Relaxed structures from a DFT study of Rh on Zn's site in ZnO (P63mc)

They can include metastable forms and reference structures, such as a clean host or a free molecule. Learned potentials proposed many of the starting structures, and made any amorphous part.

A periodic cell (O70RhZn69, net moment 3 μB), relaxed in HSE06:
140
Lattice="0 11.2078 -5.2115 8.0885 -8.4059 -5.2115 -8.0885 -8.4059 -5.2115" pbc="T T T"
O -0.003 -9.338 -13.656
O 0 -3.75 -13.673
Zn -3.253 -1.879 -13.066
Zn 0.018 -1.88 -13.066
Zn 0 -7.469 -13.036
Zn -1.618 -4.671 -13.035
Zn 1.618 -4.675 -13.033
Zn 3.236 -1.866 -13.027
O 1.618 -10.27 -11.059
O -3.235 -7.47 -11.057
O 0 -7.47 -11.057
O 3.242 -7.48 -11.051
O -1.618 -4.673 -11.054
O 1.635 -4.693 -11.056
O -3.355 -1.94 -11.102
O 0.12 -1.94 -11.103
O 3.26 -1.871 -11.051
O -4.852 0.935 -11.05
O 1.617 0.935 -11.05
O 4.855 0.935 -11.053
O -1.617 1.076 -11.1
O -0.001 -13.074 -11.047
O -1.618 -10.275 -11.048
Zn -0.002 -14.948 -10.438
Zn -1.618 -12.141 -10.422
Zn 1.62 -12.135 -10.435
Zn 0.003 -9.337 -10.436
Zn 1.624 -6.553 -10.426
Zn -1.618 -6.542 -10.426
Zn -3.251 -3.772 -10.423
Zn 0.016 -3.771 -10.424
Zn 3.237 -3.738 -10.428
Zn -4.887 -0.931 -10.422
Rh -1.618 -0.933 -10.436
Zn 1.651 -0.931 -10.422
Zn 4.865 -0.93 -10.424
Zn -6.474 1.868 -10.428
Zn -3.256 1.901 -10.42
Zn 0.021 1.901 -10.419
Zn 3.239 1.869 -10.428
Zn 6.471 1.871 -10.429
O 1.628 -12.134 -8.459
O -3.245 -9.332 -8.46
O 0.01 -9.332 -8.46
O 4.853 4.656 -8.462
O -1.618 -12.141 -8.432
O 3.235 -9.34 -8.438
O -4.855 -6.539 -8.448
O -1.618 -6.537 -8.448
O 1.62 -6.539 -8.448
O 4.85 -6.535 -8.438
O -6.471 -3.735 -8.447
O -3.237 -3.739 -8.446
O 0.002 -3.739 -8.447
O 3.236 -3.735 -8.447
O 6.471 -3.735 -8.443
O -4.853 -0.935 -8.446
O 1.618 -0.935 -8.446
O 4.856 -0.933 -8.444
O -6.467 1.863 -8.449
O -3.236 1.873 -8.443
O 0.001 1.873 -8.443
O 3.232 1.863 -8.449
O 6.471 1.867 -8.45
O -4.856 4.673 -8.444
O -1.618 4.668 -8.446
O 1.621 4.673 -8.444
O -1.618 -0.933 -8.299
Zn -1.618 -10.253 -7.852
Zn -4.851 -10.273 -7.819
Zn 1.616 -10.273 -7.819
Zn 4.856 -10.275 -7.823
Zn -3.236 -7.469 -7.819
Zn 0.001 -7.469 -7.819
Zn 3.234 -7.473 -7.818
Zn -4.856 -4.673 -7.822
Zn -1.618 -4.67 -7.818
Zn 1.621 -4.673 -7.822
Zn 4.853 -4.667 -7.817
Zn -6.474 -1.867 -7.824
Zn -3.255 -1.882 -7.793
Zn 0.02 -1.882 -7.793
Zn 3.239 -1.867 -7.824
Zn 6.471 -1.868 -7.817
Zn -4.85 0.932 -7.817
Zn 1.615 0.932 -7.817
Zn 4.853 0.937 -7.824
Zn -1.618 0.959 -7.791
Zn -3.237 3.742 -7.816
Zn 0.002 3.742 -7.816
Zn 3.235 3.731 -7.822
Zn -1.617 6.535 -7.816
Zn 1.618 6.54 -7.816
O 6.471 -7.474 -5.851
O -6.469 -7.473 -5.84
O 3.234 -7.472 -5.84
O -3.246 -7.445 -5.842
O 0.011 -7.445 -5.842
O -4.855 -4.665 -5.845
O -1.618 -4.667 -5.84
O 1.62 -4.665 -5.845
O 4.854 -4.668 -5.836
O -3.244 -1.877 -5.816
O 0.009 -1.876 -5.816
O 3.235 -1.864 -5.847
O -1.618 0.944 -5.813
O 1.612 0.926 -5.839
O -3.233 3.734 -5.839
O -0.002 3.734 -5.839
O 3.219 3.713 -5.844
O -1.618 6.533 -5.838
O 1.594 6.535 -5.839
O -0.001 9.341 -5.842
Zn -4.863 -6.526 -5.21
Zn -1.618 -6.536 -5.215
Zn 1.628 -6.526 -5.21
Zn 4.855 -6.542 -5.227
Zn -3.236 -3.744 -5.205
Zn 0 -3.744 -5.205
Zn 3.233 -3.729 -5.223
Zn -4.856 -0.937 -5.204
Zn -1.618 -0.936 -5.224
Zn 1.621 -0.937 -5.204
Zn 4.85 -0.931 -5.225
Zn -3.24 1.871 -5.205
Zn 0.005 1.871 -5.205
Zn 3.23 1.853 -5.214
Zn -1.618 4.667 -5.211
Zn 1.616 4.668 -5.216
Zn -0.011 7.475 -5.212
O -3.233 -3.739 -3.229
O -0.002 -3.739 -3.229
O 3.225 -3.728 -3.248
O -1.618 -0.936 -3.238
O 1.618 -0.934 -3.227
O 0.003 1.871 -3.227
Zn -0.002 -1.869 -2.611
Zn -1.618 0.931 -2.619
Zn 1.62 0.933 -2.606
Zn 0 3.739 -2.605

A periodic cell (O70RhZn69, charge +1, net moment 2 μB), relaxed in HSE06:
140
Lattice="0 11.2078 -5.2115 8.0885 -8.4059 -5.2115 -8.0885 -8.4059 -5.2115" pbc="T T T"
O -0.023 -9.335 -13.674
O -0.009 -3.727 -13.664
Zn -0.001 -7.471 -13.04
Zn -1.601 -4.685 -13.036
Zn 1.612 -4.648 -13.022
Zn 0.018 -1.873 -13.025
Zn 3.255 -1.859 -13.05
O 0.004 -13.08 -11.053
O -1.617 -10.257 -11.054
O -3.235 -7.464 -11.057
O 0.007 -7.469 -11.062
O -1.613 -4.671 -11.059
O 0.002 -1.87 -11.051
O 3.245 -1.87 -11.067
O -1.618 0.943 -11.05
O 1.617 0.933 -11.07
O 4.853 0.933 -11.077
O 1.606 -10.285 -11.033
O 3.242 -7.452 -11.022
O 1.618 -4.661 -11.043
O -4.852 0.942 -11.05
Zn -1.578 -12.112 -10.46
Zn -0.001 -14.95 -10.433
Zn 1.617 -12.149 -10.406
Zn 0.003 -9.326 -10.416
Zn -1.61 -6.55 -10.43
Zn 1.612 -6.529 -10.417
Zn -3.236 -3.84 -10.394
Zn 0.001 -3.736 -10.417
Zn 3.238 -3.729 -10.415
Zn -4.941 -0.879 -10.386
Zn -1.528 -0.877 -10.387
Zn 1.637 -0.932 -10.442
Zn 4.854 -0.931 -10.436
Zn -6.485 1.878 -10.427
Zn -3.235 1.876 -10.413
Zn 0.014 1.878 -10.427
Zn 3.235 1.854 -10.434
Zn 6.471 1.854 -10.434
O -3.234 -1.868 -10.216
O 3.251 -9.351 -8.514
O -4.864 -6.566 -8.454
O -1.607 -6.565 -8.454
O 1.642 -0.929 -8.463
O 4.853 -0.924 -8.458
O 3.238 1.867 -8.457
O 6.469 1.867 -8.457
O 4.853 4.65 -8.452
O 1.627 4.679 -8.452
O -1.606 -12.131 -8.436
O 1.62 -12.144 -8.435
O -3.235 -9.344 -8.447
O 0.006 -9.347 -8.443
O 1.616 -6.542 -8.442
O 4.853 -6.529 -8.408
O -3.237 -3.895 -8.379
O -6.474 -3.739 -8.44
O 0.002 -3.739 -8.44
O 3.244 -3.735 -8.427
O 6.462 -3.735 -8.427
O -4.986 -0.851 -8.372
O -1.483 -0.849 -8.373
O -6.487 1.896 -8.449
O -3.235 1.878 -8.436
O 0.017 1.896 -8.449
O -4.852 4.672 -8.436
O -1.619 4.671 -8.436
Zn -3.235 -13.081 -8.237
Rh -3.233 -1.871 -8.139
Zn -4.856 -10.25 -7.813
Zn 1.639 -10.269 -7.841
Zn 4.853 -10.274 -7.84
Zn -1.614 -10.25 -7.814
Zn -3.235 -7.472 -7.819
Zn 0.009 -7.485 -7.813
Zn 3.231 -7.496 -7.849
Zn -4.914 -4.729 -7.778
Zn -1.559 -4.728 -7.778
Zn 1.627 -4.68 -7.824
Zn 4.853 -4.667 -7.781
Zn -6.549 -1.891 -7.783
Zn 0.078 -1.891 -7.783
Zn 3.25 -1.858 -7.826
Zn 6.456 -1.859 -7.826
Zn 1.619 0.935 -7.829
Zn 4.853 0.938 -7.824
Zn -4.87 1.02 -7.773
Zn -1.6 1.022 -7.773
Zn 3.218 3.721 -7.825
Zn -3.236 3.752 -7.8
Zn 0.006 3.759 -7.811
Zn -1.637 6.547 -7.838
Zn 1.6 6.533 -7.814
O -3.234 -1.87 -6.072
O 3.226 -7.489 -5.861
O 6.481 -7.489 -5.861
O 1.611 0.937 -5.85
O -1.626 6.536 -5.856
O 0.001 9.339 -5.858
O -6.469 -7.469 -5.838
O -3.235 -7.473 -5.841
O -0.002 -7.468 -5.839
O -4.865 -4.68 -5.819
O -1.606 -4.68 -5.819
O 1.613 -4.674 -5.842
O 4.853 -4.669 -5.764
O 0.013 -1.88 -5.821
O 3.235 -1.851 -5.843
O -1.624 0.955 -5.811
O -3.235 3.742 -5.825
O 0 3.745 -5.831
O 3.23 3.734 -5.848
O 1.617 6.536 -5.839
Zn 4.853 -6.593 -5.27
Zn -3.235 -3.718 -5.288
Zn -4.835 -0.943 -5.294
Zn -1.635 -0.942 -5.293
Zn -4.85 -6.549 -5.197
Zn -1.621 -6.549 -5.197
Zn 1.619 -6.544 -5.222
Zn 0.001 -3.743 -5.195
Zn 3.196 -3.706 -5.249
Zn 1.615 -0.92 -5.205
Zn 4.853 -0.921 -5.214
Zn -3.235 1.888 -5.174
Zn 0.006 1.877 -5.205
Zn 3.227 1.856 -5.218
Zn -1.621 4.677 -5.203
Zn 1.617 4.67 -5.206
Zn -0.019 7.474 -5.23
O -3.235 -3.719 -3.299
O -1.633 -0.945 -3.302
O -0.002 -3.738 -3.224
O 3.224 -3.725 -3.225
O 1.612 -0.941 -3.232
O 0.001 1.863 -3.23
Zn -0.02 -1.863 -2.63
Zn -1.614 0.91 -2.637
Zn 1.608 0.921 -2.601
Zn -0.01 3.726 -2.612

A periodic cell (O70RhZn69, charge +2, net moment 1 μB), relaxed in HSE06:
140
Lattice="0 11.2078 -5.2115 8.0885 -8.4059 -5.2115 -8.0885 -8.4059 -5.2115" pbc="T T T"
O 0.007 -9.326 -13.674
O -0.007 -3.721 -13.664
Zn -0.003 -7.459 -13.034
Zn -1.596 -4.686 -13.048
Zn 1.613 -4.634 -13.024
Zn 0.018 -1.87 -13.025
Zn 3.257 -1.854 -13.038
O 0.023 -13.068 -11.059
O -1.612 -10.252 -11.058
O -3.234 -7.467 -11.055
O 0.017 -7.471 -11.058
O -1.6 -4.681 -11.063
O 3.232 -1.868 -11.056
O 1.61 0.927 -11.062
O 4.85 0.934 -11.067
O -4.858 0.956 -11.056
O 1.616 -10.275 -11.039
O 3.248 -7.441 -11.007
O 1.629 -4.662 -11.044
O -0.029 -1.872 -11.036
O -1.638 0.916 -11.035
Zn -1.564 -12.107 -10.464
Zn 0.005 -14.938 -10.437
Zn 1.63 -12.142 -10.4
Zn 0.002 -9.326 -10.409
Zn -1.605 -6.564 -10.433
Zn 1.609 -6.524 -10.401
Zn -3.22 -3.865 -10.438
Zn 0.014 -3.748 -10.423
Zn 3.247 -3.728 -10.406
Zn -4.959 -0.854 -10.431
Zn -1.585 -0.912 -10.436
Zn 1.622 -0.937 -10.442
Zn 4.847 -0.93 -10.43
Zn -6.493 1.896 -10.433
Zn -3.243 1.889 -10.419
Zn 0.003 1.861 -10.427
Zn 3.23 1.85 -10.428
Zn 6.468 1.858 -10.431
O -3.29 -1.898 -10.202
O 3.253 -9.349 -8.506
O -1.6 -6.57 -8.454
O -4.838 -6.537 -8.456
O 1.583 -0.941 -8.457
O 4.846 -0.926 -8.452
O -6.487 1.902 -8.453
O 6.466 1.863 -8.454
O -1.606 -12.133 -8.434
O 1.622 -12.144 -8.431
O 0.005 -9.355 -8.437
O -3.236 -9.346 -8.449
O 1.619 -6.546 -8.43
O 4.863 -6.52 -8.392
O -3.128 -3.821 -8.354
O -6.417 -3.707 -8.44
O 0.021 -3.75 -8.444
O 3.257 -3.731 -8.419
O 6.486 -3.726 -8.421
O -0.023 1.845 -8.443
O -3.237 1.893 -8.441
O 3.223 1.856 -8.449
O 4.851 4.642 -8.448
O -4.847 4.679 -8.435
O -1.61 4.671 -8.426
O 1.617 4.663 -8.442
Zn -3.24 -13.084 -8.286
O -1.681 -0.967 -8.333
O -4.874 -0.798 -8.347
Rh -3.311 -1.912 -8.152
Zn -1.62 -10.254 -7.813
Zn 1.641 -10.27 -7.832
Zn 4.855 -10.272 -7.825
Zn -4.863 -10.247 -7.827
Zn -3.227 -7.48 -7.818
Zn 0.018 -7.499 -7.804
Zn 3.241 -7.493 -7.836
Zn -4.888 -4.728 -7.769
Zn 1.655 -4.687 -7.814
Zn 4.873 -4.655 -7.77
Zn -6.545 -1.872 -7.772
Zn 0.062 -1.929 -7.769
Zn 3.233 -1.852 -7.829
Zn 6.463 -1.847 -7.829
Zn 1.61 0.927 -7.821
Zn 4.849 0.937 -7.823
Zn -1.642 1.022 -7.758
Zn 0.001 3.73 -7.808
Zn 3.217 3.714 -7.826
Zn -3.23 3.772 -7.791
Zn -1.631 6.547 -7.827
Zn 1.597 6.522 -7.813
Zn -1.48 -4.772 -7.743
Zn -4.872 1.106 -7.737
O -3.267 -1.887 -6.103
O 3.225 -7.492 -5.851
O 6.49 -7.485 -5.857
O 0 9.347 -5.856
O -6.46 -7.454 -5.844
O -3.23 -7.467 -5.843
O -0.005 -7.484 -5.829
O -4.848 -4.67 -5.827
O -1.595 -4.684 -5.803
O 1.611 -4.679 -5.835
O -0.012 -1.881 -5.826
O 3.222 -1.848 -5.846
O -1.634 0.938 -5.814
O 1.605 0.934 -5.847
O -3.228 3.742 -5.819
O 0.004 3.737 -5.828
O 3.237 3.73 -5.838
O -1.629 6.538 -5.846
O 1.614 6.539 -5.828
O 4.859 -4.665 -5.747
Zn 4.856 -6.599 -5.273
Zn -3.222 -3.728 -5.265
Zn 3.193 -3.704 -5.252
Zn -1.656 -0.953 -5.282
Zn -4.841 -0.927 -5.271
Zn -1.615 -6.557 -5.182
Zn 1.617 -6.552 -5.214
Zn -4.844 -6.542 -5.194
Zn 0.011 -3.744 -5.173
Zn 1.602 -0.922 -5.205
Zn 4.85 -0.928 -5.22
Zn 3.226 1.843 -5.226
Zn -3.229 1.898 -5.15
Zn 0 1.869 -5.202
Zn -1.613 4.679 -5.197
Zn 1.618 4.666 -5.213
Zn -0.027 7.484 -5.236
O -3.231 -3.716 -3.29
O -1.637 -0.94 -3.304
O 0.001 -3.732 -3.21
O 3.215 -3.727 -3.221
O 1.609 -0.926 -3.234
O 0.014 1.879 -3.23
Zn -0.021 -1.853 -2.626
Zn -1.6 0.917 -2.63
Zn 1.623 0.935 -2.606
Zn 0.019 3.742 -2.615

A periodic cell (O70RhZn69, charge +1, net moment 2 μB), relaxed in HSE06:
140
Lattice="0 11.2078 -5.2115 8.0885 -8.4059 -5.2115 -8.0885 -8.4059 -5.2115" pbc="T T T"
O -0.024 -9.336 -13.671
O -0.01 -3.727 -13.66
Zn -0.001 -7.472 -13.037
Zn -1.602 -4.685 -13.033
Zn 1.611 -4.648 -13.019
Zn 0.017 -1.873 -13.022
Zn 3.255 -1.859 -13.047
O 0.004 -13.081 -11.05
O -1.618 -10.257 -11.051
O -3.236 -7.464 -11.054
O 0.006 -7.47 -11.059
O -1.613 -4.672 -11.056
O 3.244 -1.87 -11.064
O 1.616 0.933 -11.067
O 4.853 0.933 -11.074
O 1.605 -10.286 -11.029
O 3.241 -7.452 -11.019
O 1.617 -4.661 -11.039
O 0.001 -1.87 -11.047
O -4.853 0.942 -11.046
O -1.619 0.942 -11.047
Zn -1.578 -12.113 -10.457
Zn -0.002 -14.951 -10.43
Zn 1.616 -12.149 -10.403
Zn 0.002 -9.326 -10.413
Zn -1.61 -6.551 -10.427
Zn 1.611 -6.53 -10.414
Zn -3.236 -3.84 -10.391
Zn 0 -3.737 -10.414
Zn 3.238 -3.729 -10.411
Zn -4.942 -0.879 -10.383
Zn -1.529 -0.879 -10.384
Zn 1.636 -0.933 -10.439
Zn 4.853 -0.931 -10.432
Zn -6.485 1.877 -10.423
Zn -3.236 1.875 -10.409
Zn 0.013 1.877 -10.423
Zn 3.235 1.853 -10.431
Zn 6.471 1.853 -10.431
O -3.235 -1.869 -10.212
O 3.25 -9.351 -8.511
O -4.864 -6.566 -8.451
O -1.608 -6.566 -8.451
O 1.641 -0.93 -8.459
O 4.852 -0.924 -8.455
O 3.237 1.867 -8.454
O 6.468 1.867 -8.454
O -1.607 -12.132 -8.433
O 1.619 -12.145 -8.432
O -3.236 -9.345 -8.444
O 0.005 -9.347 -8.44
O 1.615 -6.543 -8.439
O 4.852 -6.529 -8.405
O -3.236 -3.895 -8.376
O -6.474 -3.74 -8.437
O 0.002 -3.739 -8.437
O 3.243 -3.736 -8.423
O 6.461 -3.736 -8.423
O -4.987 -0.851 -8.369
O -1.484 -0.85 -8.369
O -6.488 1.896 -8.446
O -3.236 1.878 -8.433
O 0.016 1.896 -8.446
O 4.852 4.649 -8.449
O -4.852 4.671 -8.432
O -1.62 4.671 -8.432
O 1.626 4.679 -8.449
Zn -3.236 -13.081 -8.236
Rh -3.235 -1.871 -8.136
Zn -4.857 -10.251 -7.81
Zn -1.615 -10.251 -7.81
Zn 1.638 -10.27 -7.838
Zn 4.852 -10.275 -7.837
Zn -3.236 -7.473 -7.815
Zn 0.008 -7.485 -7.81
Zn 3.231 -7.497 -7.845
Zn -4.914 -4.729 -7.775
Zn -1.559 -4.729 -7.775
Zn 1.627 -4.681 -7.82
Zn 4.852 -4.668 -7.778
Zn -6.549 -1.892 -7.779
Zn 0.077 -1.891 -7.779
Zn 3.249 -1.859 -7.823
Zn 6.456 -1.859 -7.823
Zn 1.618 0.934 -7.825
Zn 4.853 0.937 -7.821
Zn -4.871 1.02 -7.769
Zn -1.601 1.021 -7.769
Zn 3.218 3.72 -7.822
Zn -3.236 3.751 -7.797
Zn 0.005 3.758 -7.808
Zn -1.638 6.547 -7.835
Zn 1.599 6.533 -7.811
O -3.236 -1.871 -6.068
O 3.225 -7.49 -5.858
O 6.48 -7.49 -5.857
O -1.627 6.536 -5.852
O 0 9.338 -5.855
O -6.469 -7.469 -5.835
O -3.236 -7.474 -5.838
O -0.003 -7.469 -5.835
O -4.865 -4.68 -5.815
O -1.607 -4.681 -5.815
O 1.613 -4.675 -5.839
O 4.853 -4.669 -5.76
O 0.012 -1.88 -5.818
O 3.234 -1.851 -5.84
O 1.61 0.936 -5.847
O -1.625 0.954 -5.807
O -3.236 3.741 -5.821
O -0.001 3.745 -5.828
O 3.23 3.734 -5.845
O 1.616 6.536 -5.836
Zn 4.852 -6.594 -5.267
Zn -3.236 -3.718 -5.285
Zn -4.836 -0.943 -5.29
Zn -1.636 -0.943 -5.29
Zn -4.85 -6.549 -5.194
Zn -1.622 -6.549 -5.194
Zn 1.618 -6.545 -5.218
Zn 0 -3.744 -5.191
Zn 3.195 -3.707 -5.246
Zn 1.614 -0.92 -5.202
Zn 4.852 -0.922 -5.21
Zn -3.236 1.887 -5.171
Zn 0.006 1.876 -5.202
Zn 3.227 1.855 -5.215
Zn -1.621 4.677 -5.2
Zn 1.616 4.669 -5.202
Zn -0.02 7.473 -5.227
O -3.236 -3.719 -3.296
O -1.633 -0.945 -3.299
O -0.002 -3.739 -3.221
O 3.223 -3.726 -3.222
O 1.611 -0.941 -3.229
O 0.001 1.863 -3.227
Zn -0.021 -1.864 -2.626
Zn -1.614 0.909 -2.634
Zn 1.608 0.92 -2.598
Zn -0.011 3.725 -2.609

A periodic cell (O70RhZn69, net moment 3 μB), relaxed in HSE06:
140
Lattice="0 11.2078 -5.2115 8.0885 -8.4059 -5.2115 -8.0885 -8.4059 -5.2115" pbc="T T T"
O -0.024 -9.335 -13.675
O -0.007 -3.727 -13.665
Zn 3.257 -1.858 -13.052
Zn -0.001 -7.471 -13.041
Zn -1.6 -4.685 -13.037
Zn 1.613 -4.648 -13.024
Zn 0.019 -1.873 -13.027
O 0.003 -13.079 -11.054
O -1.617 -10.257 -11.055
O -3.236 -7.463 -11.057
O 0.008 -7.469 -11.063
O -1.611 -4.671 -11.059
O 0.003 -1.869 -11.052
O 3.245 -1.869 -11.07
O -4.853 0.945 -11.05
O -1.618 0.945 -11.051
O 1.618 0.935 -11.072
O 4.853 0.934 -11.079
O 1.606 -10.284 -11.035
O 3.242 -7.451 -11.025
O 1.619 -4.66 -11.045
Zn -1.582 -12.114 -10.456
Zn -0.003 -14.949 -10.434
Zn 1.615 -12.148 -10.408
Zn 0.002 -9.326 -10.418
Zn -1.61 -6.55 -10.431
Zn 1.612 -6.528 -10.419
Zn -3.236 -3.839 -10.398
Zn 0.003 -3.736 -10.419
Zn 3.239 -3.727 -10.417
Zn -4.943 -0.878 -10.39
Zn -1.528 -0.877 -10.391
Zn 1.638 -0.931 -10.443
Zn 4.853 -0.929 -10.436
Zn -6.486 1.879 -10.428
Zn -3.235 1.878 -10.415
Zn 0.015 1.88 -10.428
Zn 3.236 1.856 -10.434
Zn 6.47 1.855 -10.434
O -3.235 -1.866 -10.219
O 3.252 -9.351 -8.517
O -4.863 -6.565 -8.455
O -1.606 -6.565 -8.455
O 1.643 -0.929 -8.464
O 4.854 -0.924 -8.459
O -6.487 1.895 -8.451
O 0.018 1.896 -8.451
O 3.239 1.867 -8.458
O 6.469 1.867 -8.458
O 1.627 4.678 -8.454
O -1.605 -12.132 -8.433
O 1.621 -12.144 -8.437
O -3.235 -9.343 -8.448
O 0.008 -9.346 -8.444
O 1.618 -6.542 -8.444
O 4.854 -6.529 -8.412
O -3.235 -3.894 -8.382
O -6.474 -3.739 -8.441
O 0.004 -3.739 -8.442
O 3.245 -3.735 -8.43
O 6.463 -3.735 -8.43
O -4.987 -0.851 -8.375
O -1.482 -0.85 -8.376
O -3.234 1.878 -8.439
O -4.851 4.672 -8.438
O -1.618 4.672 -8.438
O 4.854 4.65 -8.45
Zn -3.235 -13.08 -8.209
Rh -3.234 -1.869 -8.142
Zn 1.64 -10.269 -7.843
Zn 4.854 -10.274 -7.842
Zn -4.856 -10.25 -7.814
Zn -1.614 -10.25 -7.815
Zn -3.235 -7.472 -7.82
Zn 0.011 -7.484 -7.815
Zn 3.234 -7.496 -7.849
Zn -4.913 -4.728 -7.78
Zn -1.557 -4.728 -7.781
Zn 1.63 -4.68 -7.824
Zn 4.854 -4.668 -7.783
Zn -6.549 -1.892 -7.785
Zn 0.08 -1.892 -7.785
Zn 3.251 -1.86 -7.826
Zn 6.456 -1.86 -7.825
Zn 1.62 0.935 -7.829
Zn 4.854 0.938 -7.824
Zn -4.87 1.021 -7.776
Zn -1.599 1.021 -7.776
Zn 3.219 3.721 -7.825
Zn -3.234 3.752 -7.803
Zn 0.007 3.758 -7.813
Zn -1.637 6.548 -7.84
Zn 1.601 6.533 -7.815
O -3.235 -1.868 -6.076
O 3.226 -7.488 -5.862
O 6.479 -7.488 -5.862
O 1.61 0.936 -5.852
O -1.627 6.537 -5.858
O 0 9.34 -5.86
O -6.469 -7.467 -5.84
O -3.235 -7.471 -5.843
O -0.002 -7.467 -5.84
O -4.865 -4.678 -5.821
O -1.606 -4.678 -5.821
O 1.614 -4.673 -5.844
O 4.853 -4.668 -5.77
O 0.012 -1.878 -5.824
O 3.234 -1.851 -5.844
O -1.624 0.955 -5.814
O -3.235 3.743 -5.828
O -0.001 3.745 -5.834
O 3.229 3.734 -5.848
O 1.615 6.536 -5.84
Zn 4.853 -6.588 -5.266
Zn -3.235 -3.716 -5.29
Zn -4.835 -0.942 -5.295
Zn -1.635 -0.942 -5.295
Zn -4.85 -6.547 -5.199
Zn -1.62 -6.547 -5.199
Zn 1.62 -6.543 -5.223
Zn 0.003 -3.742 -5.196
Zn 3.199 -3.708 -5.245
Zn 1.615 -0.92 -5.206
Zn 4.853 -0.922 -5.214
Zn -3.235 1.889 -5.177
Zn 0.006 1.877 -5.206
Zn 3.227 1.856 -5.219
Zn -1.621 4.678 -5.205
Zn 1.615 4.67 -5.207
Zn -0.02 7.475 -5.231
O -3.234 -3.718 -3.303
O -1.632 -0.945 -3.305
O -0.002 -3.738 -3.226
O 3.224 -3.725 -3.223
O 1.612 -0.94 -3.233
O 0.001 1.864 -3.232
Zn -0.02 -1.863 -2.631
Zn -1.614 0.91 -2.637
Zn 1.608 0.922 -2.602
Zn -0.011 3.726 -2.612

A periodic cell (O70RhZn69, charge +1, net moment 2 μB), relaxed in HSE06:
140
Lattice="0 11.2078 -5.2115 8.0885 -8.4059 -5.2115 -8.0885 -8.4059 -5.2115" pbc="T T T"
O 0.007 -9.33 -13.662
O -0.001 -3.742 -13.667
Zn 0.002 -7.461 -13.034
Zn -1.618 -4.675 -13.028
Zn 1.627 -4.68 -13.034
Zn -3.323 -1.922 -12.998
Zn 0.088 -1.921 -12.998
Zn 3.256 -1.862 -13.04
O 0.014 -13.087 -11.053
O -3.237 -7.471 -11.056
O 0.002 -7.471 -11.056
O -1.618 -4.678 -11.052
O 1.633 -4.694 -11.058
O 3.26 -1.869 -11.062
O -4.855 0.938 -11.052
O 1.62 0.938 -11.052
O 4.857 0.938 -11.064
O -1.618 -10.257 -11.041
O 1.614 -10.276 -11.05
O 3.238 -7.483 -11.045
O -3.369 -1.951 -10.984
O 0.134 -1.95 -10.984
O -1.617 1.093 -10.978
Rh -1.618 -0.931 -10.747
Zn 0.002 -14.968 -10.432
Zn 1.632 -12.132 -10.422
Zn 0.02 -9.325 -10.42
Zn -1.618 -6.553 -10.423
Zn 1.628 -6.555 -10.419
Zn -3.251 -3.82 -10.385
Zn 0.016 -3.82 -10.385
Zn 3.232 -3.735 -10.434
Zn -4.928 -0.908 -10.39
Zn 1.692 -0.908 -10.39
Zn 4.864 -0.925 -10.434
Zn -6.482 1.874 -10.433
Zn -3.297 1.926 -10.379
Zn 0.062 1.927 -10.379
Zn 3.247 1.874 -10.433
Zn 6.471 1.868 -10.43
O -1.618 -0.932 -8.679
O 3.238 -9.351 -8.465
O 4.856 -6.556 -8.467
O -6.459 -3.731 -8.45
O 3.224 -3.731 -8.45
O 4.846 -0.924 -8.451
O -6.473 1.869 -8.457
O 3.238 1.869 -8.457
O 6.471 1.871 -8.452
O 4.854 4.664 -8.455
O 1.62 -12.14 -8.447
O -3.241 -9.336 -8.446
O 0.006 -9.336 -8.446
O -4.859 -6.538 -8.444
O -1.618 -6.55 -8.447
O 1.623 -6.537 -8.444
O -3.229 -3.755 -8.425
O -0.006 -3.755 -8.426
O 6.471 -3.734 -8.371
O -4.863 -0.924 -8.429
O 1.628 -0.924 -8.429
O -3.251 1.881 -8.417
O 0.016 1.881 -8.417
O -4.853 4.673 -8.439
O -1.618 4.67 -8.431
O 1.617 4.673 -8.438
Zn 4.812 -4.702 -7.871
Zn -3.216 -1.86 -7.898
Zn -0.019 -1.86 -7.898
Zn 6.471 -1.818 -7.854
Zn -1.617 0.917 -7.898
Zn -4.861 -10.27 -7.819
Zn 1.626 -10.27 -7.819
Zn 4.859 -10.273 -7.831
Zn -1.618 -10.167 -7.783
Zn -3.243 -7.458 -7.812
Zn 0.008 -7.458 -7.812
Zn 3.236 -7.487 -7.835
Zn -4.852 -4.675 -7.807
Zn -1.617 -4.689 -7.797
Zn 1.617 -4.674 -7.807
Zn -6.473 -1.869 -7.813
Zn 3.237 -1.869 -7.814
Zn -4.864 0.939 -7.804
Zn 1.629 0.939 -7.804
Zn 4.851 0.945 -7.822
Zn -3.232 3.749 -7.791
Zn -0.003 3.749 -7.79
Zn 3.227 3.726 -7.822
Zn -1.617 6.542 -7.822
Zn 1.598 6.544 -7.828
O -1.618 -12.139 -7.612
O -6.468 -7.469 -5.852
O 3.233 -7.469 -5.852
O 6.471 -7.471 -5.852
O -3.22 -1.865 -5.909
O -0.015 -1.865 -5.908
O -1.618 0.911 -5.908
O -0.004 9.344 -5.852
O -3.245 -7.445 -5.838
O 0.01 -7.445 -5.838
O -4.856 -4.661 -5.833
O -1.618 -4.674 -5.829
O 1.62 -4.661 -5.833
O 4.84 -4.681 -5.842
O 3.239 -1.87 -5.839
O 1.615 0.923 -5.834
O -3.226 3.736 -5.81
O -0.009 3.736 -5.81
O 3.22 3.711 -5.847
O -1.618 6.53 -5.833
O 1.593 6.537 -5.85
Zn 6.471 -3.737 -5.635
Zn 4.851 -6.562 -5.22
Zn -4.862 -6.523 -5.206
Zn -1.618 -6.536 -5.197
Zn 1.627 -6.523 -5.206
Zn -3.228 -3.721 -5.234
Zn -0.007 -3.721 -5.234
Zn 3.222 -3.726 -5.21
Zn -4.832 -0.95 -5.238
Zn -1.618 -0.94 -5.237
Zn 1.597 -0.95 -5.237
Zn 4.833 -0.919 -5.209
Zn -3.22 1.848 -5.245
Zn -0.015 1.848 -5.245
Zn 3.225 1.851 -5.208
Zn -1.618 4.675 -5.179
Zn 1.622 4.671 -5.222
Zn -0.011 7.481 -5.222
O -3.229 -3.729 -3.251
O -0.007 -3.729 -3.251
O -1.618 -0.937 -3.262
O 1.615 -0.945 -3.254
O -0.003 1.85 -3.256
O 3.234 -3.734 -3.236
Zn 0.042 3.704 -2.659
Zn -0.005 -1.867 -2.619
Zn -1.618 0.921 -2.62
Zn 1.618 0.919 -2.624
